Relaxed structures from a DFT study of an interstitial N2 molecule in amorphous InGaZnO4 (cooled at 270 K/ps)

They can include metastable forms and reference structures, such as a clean host or a free molecule. Learned potentials proposed many of the starting structures, and made any amorphous part.

A periodic cell (Ga24In24N2O96Zn24), relaxed in r2SCAN:
170
Lattice="12.9055 0 0 0 12.9055 0 0 0 12.9055" pbc="T T T"
Zn 11.845 1.926 0.004
Zn 11.021 11.171 0.04
O 6.085 9.643 0.128
In 10.255 7.748 0.303
O 0.6 0.905 0.37
Ga 4.095 2.855 0.436
N 7.681 5.894 0.494
O 2.937 9.908 0.584
Zn 1.38 11.377 0.724
In 3.651 6.346 0.836
In 0.427 6.948 0.871
O 12.614 10.536 0.879
O 10.622 5.707 0.96
O 5.493 12.438 0.957
N 6.95 6.421 1.117
O 9.268 11.346 1.147
O 1.17 4.998 1.174
O 8.16 3.588 1.315
O 8.532 8.666 1.33
In 9.575 0.547 1.535
O 10.745 2.448 1.632
O 5.51 2.757 1.697
Zn 9.879 4.189 1.844
O 11.711 7.928 1.919
Ga 1.444 1.257 1.968
O 3.014 2.324 1.996
In 6.515 8.704 2.019
O 4.593 7.865 2.108
O 1.895 7.687 2.24
Ga 3.142 9.061 2.21
O 1.962 12.432 2.263
Ga 6.905 3.582 2.555
O 3.775 5.261 2.624
Zn 12.263 9.71 2.57
Zn 6.447 12.048 2.636
Zn 9.079 10.111 2.691
In 2.009 4.165 2.925
O 8.05 0.226 2.955
O 11.195 0.213 3.016
O 0.622 2.542 3.002
Zn 10.714 6.726 3.125
In 4.669 1.809 3.334
O 7.12 10.298 3.288
In 11.592 2.216 3.626
O 6.569 5.108 3.568
O 9.511 5.18 3.593
O 3.669 10.028 3.639
O 10.702 10.25 3.847
In 4.722 6.535 3.945
O 4.927 12.734 3.853
O 6.564 7.63 3.998
O 0.694 9.453 3.975
In 2.905 11.882 3.989
O 6.835 2.479 4.094
O 9.233 7.749 4.118
Ga 8.012 6.293 4.186
In 1.296 7.435 4.217
Ga 11.024 11.997 4.413
Ga 8.165 1.148 4.521
O 9.618 2.306 4.452
O 1.597 5.379 4.593
O 12.107 7.164 4.599
O 4.195 3.104 4.84
O 2.348 0.724 4.936
O 3.243 7.769 5.138
O 11.7 4.177 5.224
O 12.73 11.954 5.232
In 6.899 9.269 5.287
In 6.063 3.992 5.478
In 9.584 4.054 5.544
In 10.419 8.694 5.534
Ga 0.469 10.259 5.59
O 12.62 1.861 5.672
Ga 3.589 9.507 5.707
Zn 5.501 12.292 5.69
O 9.927 12.803 5.658
O 7.24 0.304 5.927
Ga 0.83 0.408 5.949
O 7.952 5.372 5.883
O 4.787 5.624 5.893
Ga 11.955 5.894 5.878
O 5.215 10.397 5.905
O 2.232 10.759 5.918
O 8.704 9.917 6.033
Zn 3.292 2.001 6.125
Zn 2.776 5.185 6.127
Ga 0.267 3.458 6.541
O 12.086 9.447 6.623
Zn 10.845 1.321 6.7
O 10.496 6.673 6.774
O 2.213 3.419 6.932
O 6.55 7.978 6.974
In 8.682 11.758 6.992
O 4.68 0.632 7.098
O 0.273 5.268 7.091
O 6.614 2.982 7.155
O 9.895 2.887 7.254
Zn 8.457 6.366 7.489
O 1.754 0.652 7.567
In 4.807 7.008 7.558
Ga 6.488 1.213 7.693
O 3.534 8.81 7.784
O 12.066 0.4 7.886
O 3.012 6.063 7.952
Ga 3.39 0.198 8.367
O 12.734 3.073 8.391
Zn 11.447 9.955 8.4
O 7.356 12.605 8.377
O 9.95 11.178 8.486
Zn 11.171 6.886 8.59
Zn 2.029 7.678 8.64
O 8.679 7.87 8.63
Ga 0.48 1.404 8.738
Zn 2.985 4.225 8.758
Ga 7.016 8.569 8.794
O 8.332 4.888 8.899
O 6.112 10.27 8.898
Zn 6.692 3.775 8.985
Ga 0.211 5.006 9.023
O 3.167 11.409 9
O 0.358 6.907 9.073
Ga 4.285 9.935 9.07
In 10.13 3.337 9.242
O 6.38 1.85 9.494
O 5.647 7.466 9.501
O 11.307 5.112 9.578
O 11.175 8.482 9.566
In 11.088 12.541 9.563
O 3.296 1.407 9.699
O 4.693 4.041 9.655
O 10.04 1.353 9.902
O 12.349 10.963 9.891
Ga 6.885 11.702 9.9
O 1.613 4.49 10.075
In 1.418 11.217 10.199
O 0.655 0.537 10.331
Ga 4.778 2.236 10.304
O 1.586 9.096 10.263
Zn 9.444 8.464 10.397
Zn 12.786 8.132 10.592
Ga 8.384 5.366 10.707
O 7.467 8.928 10.851
O 4.293 9.525 10.931
O 8.285 11.72 11.076
O 5.597 12.291 11.13
O 6.861 4.502 11.249
Zn 5.053 5.248 11.209
O 9.458 3.86 11.27
Zn 9.141 0.556 11.387
O 9.423 6.683 11.394
Ga 5.772 8.347 11.352
Ga 1.745 0.883 11.775
In 11.127 5.131 11.845
Zn 2.705 8.633 11.788
O 12.454 3.539 12.001
O 2.408 12.017 11.952
O 5.256 2.061 12.078
In 1.566 4.226 12.127
O 12.129 7.067 12.073
O 10.139 9.519 12.067
O 2.615 2.391 12.178
O 5.031 6.923 12.183
Zn 7.808 3.171 12.376
Ga 6.234 0.542 12.505
O 2.115 6.992 12.464
In 4.473 11.081 12.534
O 10.733 0.253 12.571
O 3.79 4.553 12.645
In 8.173 10.2 12.551
O 7.922 1.223 12.731

A periodic cell (Ga24In24N2O96Zn24), relaxed in HSE06:
170
Lattice="12.9055 0 0 0 12.9055 0 0 0 12.9055" pbc="T T T"
Zn 11.838 1.915 0.011
O 6.098 9.641 0.137
Zn 11.01 11.15 0.067
In 10.25 7.721 0.312
O 0.607 0.907 0.353
Ga 4.097 2.858 0.449
N 7.658 5.901 0.478
O 2.952 9.942 0.596
Zn 1.367 11.409 0.728
In 3.678 6.35 0.822
O 10.591 5.691 0.939
In 0.444 6.958 0.865
O 12.616 10.534 0.895
O 5.506 12.432 0.945
O 1.162 5.009 1.15
N 6.948 6.407 1.127
O 9.24 11.331 1.14
O 8.138 3.593 1.311
O 8.527 8.642 1.34
In 9.564 0.526 1.528
O 10.721 2.431 1.64
O 5.497 2.762 1.724
Zn 9.861 4.181 1.846
Ga 1.447 1.287 1.944
O 11.711 7.897 1.914
O 3.01 2.353 2.017
In 6.517 8.709 2.018
O 4.594 7.881 2.112
O 1.876 7.713 2.249
Ga 3.137 9.063 2.203
O 1.957 12.469 2.259
Ga 6.902 3.585 2.564
O 3.758 5.29 2.617
Zn 12.263 9.678 2.574
Zn 6.434 12.055 2.641
Zn 9.062 10.103 2.683
O 8.04 0.244 2.944
In 1.985 4.194 2.895
O 11.173 0.19 3.011
O 0.597 2.571 2.953
Zn 10.718 6.719 3.152
O 7.102 10.293 3.287
In 4.663 1.83 3.353
In 11.593 2.173 3.596
O 6.565 5.103 3.587
O 9.503 5.17 3.596
O 3.614 10.072 3.623
O 10.685 10.242 3.845
In 4.733 6.529 3.94
O 4.892 12.757 3.857
O 6.569 7.627 3.994
O 0.68 9.434 3.991
In 2.859 11.927 3.991
O 6.853 2.496 4.105
O 9.239 7.729 4.15
Ga 8.013 6.282 4.201
In 1.295 7.427 4.215
Ga 11.017 11.981 4.413
Ga 8.165 1.152 4.515
O 9.643 2.287 4.477
O 1.609 5.38 4.575
O 12.119 7.157 4.605
O 4.218 3.068 4.894
O 2.268 0.711 4.97
O 3.253 7.78 5.109
O 12.715 11.947 5.236
O 11.682 4.219 5.272
In 6.89 9.261 5.285
In 6.064 3.988 5.498
In 9.588 4.041 5.542
In 10.4 8.71 5.541
O 12.614 1.9 5.628
Ga 3.581 9.535 5.593
Ga 0.457 10.255 5.589
Zn 5.49 12.296 5.688
O 9.928 12.794 5.655
O 7.242 0.297 5.914
O 7.973 5.359 5.889
O 4.792 5.629 5.883
Ga 11.941 5.93 5.912
O 5.207 10.389 5.864
O 2.219 10.747 5.91
Ga 0.754 0.411 6.025
O 8.682 9.922 6.031
Zn 3.227 1.983 6.131
Zn 2.786 5.169 6.116
Ga 0.245 3.494 6.528
Zn 10.846 1.348 6.645
O 12.068 9.444 6.611
O 10.501 6.721 6.803
O 2.184 3.437 6.928
O 6.523 7.991 6.966
In 8.672 11.762 6.974
O 4.694 0.611 7.121
O 0.272 5.301 7.103
O 6.618 2.972 7.161
O 9.898 2.888 7.263
Zn 8.492 6.347 7.506
In 4.783 7.04 7.535
O 1.816 0.708 7.572
Ga 6.483 1.204 7.695
O 12.177 0.446 7.78
O 3.511 8.794 7.83
O 3.021 6.061 7.938
Ga 3.416 0.187 8.394
O 12.734 3.094 8.381
Zn 11.438 9.949 8.395
O 9.998 11.241 8.424
O 7.356 12.592 8.367
Zn 11.195 6.894 8.617
Zn 2.03 7.679 8.649
O 8.659 7.876 8.628
Ga 0.547 1.462 8.732
Zn 2.995 4.263 8.773
Ga 6.998 8.56 8.783
O 8.35 4.873 8.901
O 6.106 10.261 8.907
Zn 6.705 3.755 8.995
Ga 0.218 5.014 9.025
O 3.168 11.398 9.004
O 0.367 6.912 9.1
Ga 4.281 9.918 9.082
In 10.16 3.328 9.241
In 11.173 12.585 9.446
O 6.374 1.833 9.494
O 5.631 7.47 9.488
O 11.318 5.106 9.585
O 11.169 8.498 9.582
O 4.692 4.018 9.667
O 3.312 1.362 9.753
O 12.395 11.009 9.801
O 10.12 1.342 9.907
Ga 6.887 11.693 9.895
O 1.607 4.483 10.085
In 1.435 11.21 10.198
O 0.649 0.576 10.311
Ga 4.786 2.226 10.318
O 1.566 9.113 10.312
Zn 9.429 8.436 10.404
Zn 12.776 8.134 10.612
Ga 8.407 5.339 10.701
O 7.459 8.909 10.859
O 4.3 9.524 10.946
O 8.286 11.684 11.063
O 5.61 12.279 11.135
O 6.883 4.477 11.229
Zn 5.075 5.218 11.226
O 9.483 3.842 11.257
Ga 5.767 8.329 11.335
Zn 9.184 0.496 11.368
O 9.429 6.66 11.391
Ga 1.752 0.883 11.753
Zn 2.694 8.679 11.822
In 11.135 5.123 11.851
O 2.389 12.016 11.937
O 12.453 3.539 12.017
O 5.25 2.05 12.095
In 1.558 4.201 12.13
O 12.137 7.048 12.087
O 10.132 9.487 12.093
O 2.607 2.385 12.21
O 5.061 6.904 12.185
Zn 7.837 3.151 12.37
Ga 6.244 0.537 12.497
O 2.143 7.027 12.499
In 8.171 10.175 12.544
In 4.5 11.072 12.54
O 10.725 0.237 12.607
O 7.935 1.205 12.687
O 3.789 4.549 12.652
